Relaxed structures: Sr2LiO2Br

In Sr2LiO2Br, every Sr atom was replaced by Ca or Ba. Each began in the structure of Sr2LiO2Br, and the atoms and the lattice relaxed within its symmetry.

Sr2LiO2Br (R-3m), relaxed in r2SCAN+D4:
{"group": "R-3m", "cell": {"a": 3.929, "c": 29.426}, "sites": [["Br", "3b", 0, 0, 0.5], ["Li", "3a", 0, 0, 0], ["O", "6c", 0, 0, 0.0603], ["Sr", "6c", 0, 0, 0.2452]]}

Ca2LiO2Br (R-3m), relaxed in PBEsol:
{"group": "R-3m", "cell": {"a": 3.661, "c": 28.472}, "sites": [["Br", "3b", 0, 0, 0.5], ["Ca", "6c", 0, 0, 0.244], ["Li", "3a", 0, 0, 0], ["O", "6c", 0, 0, 0.0626]]}

Ca2LiO2Br (R-3m), relaxed in r2SCAN+D4:
{"group": "R-3m", "cell": {"a": 3.684, "c": 28.526}, "sites": [["Br", "3b", 0, 0, 0.5], ["Ca", "6c", 0, 0, 0.2442], ["Li", "3a", 0, 0, 0], ["O", "6c", 0, 0, 0.0623]]}

Ba2LiO2Br (R-3m), relaxed in PBEsol:
{"group": "R-3m", "cell": {"a": 4.129, "c": 30.401}, "sites": [["Ba", "6c", 0, 0, 0.2461], ["Br", "3b", 0, 0, 0.5], ["Li", "3a", 0, 0, 0], ["O", "6c", 0, 0, 0.0585]]}

Ba2LiO2Br (R-3m), relaxed in r2SCAN+D4:
{"group": "R-3m", "cell": {"a": 4.17, "c": 30.585}, "sites": [["Ba", "6c", 0, 0, 0.2467], ["Br", "3b", 0, 0, 0.5], ["Li", "3a", 0, 0, 0], ["O", "6c", 0, 0, 0.0579]]}

Ba2LiO2Br (R-3m), held on the lattice of Sr2LiO2Br, relaxed in r2SCAN:
{"group": "R-3m", "cell": {"a": 3.939, "c": 29.498}, "sites": [["Ba", "6c", 0, 0, 0.2454], ["Br", "3b", 0, 0, 0.5], ["Li", "3a", 0, 0, 0], ["O", "6c", 0, 0, 0.0575]]}

Ba2LiO2Br (R-3m), held on the lattice of Sr2LiO2Br, relaxed in PBEsol:
{"group": "R-3m", "cell": {"a": 3.899, "c": 29.329}, "sites": [["Ba", "6c", 0, 0, 0.2448], ["Br", "3b", 0, 0, 0.5], ["Li", "3a", 0, 0, 0], ["O", "6c", 0, 0, 0.0579]]}

Ba2LiO2Br (R-3m), held on the lattice of Sr2LiO2Br, relaxed in r2SCAN+D4:
{"group": "R-3m", "cell": {"a": 3.929, "c": 29.426}, "sites": [["Ba", "6c", 0, 0, 0.2454], ["Br", "3b", 0, 0, 0.5], ["Li", "3a", 0, 0, 0], ["O", "6c", 0, 0, 0.0575]]}
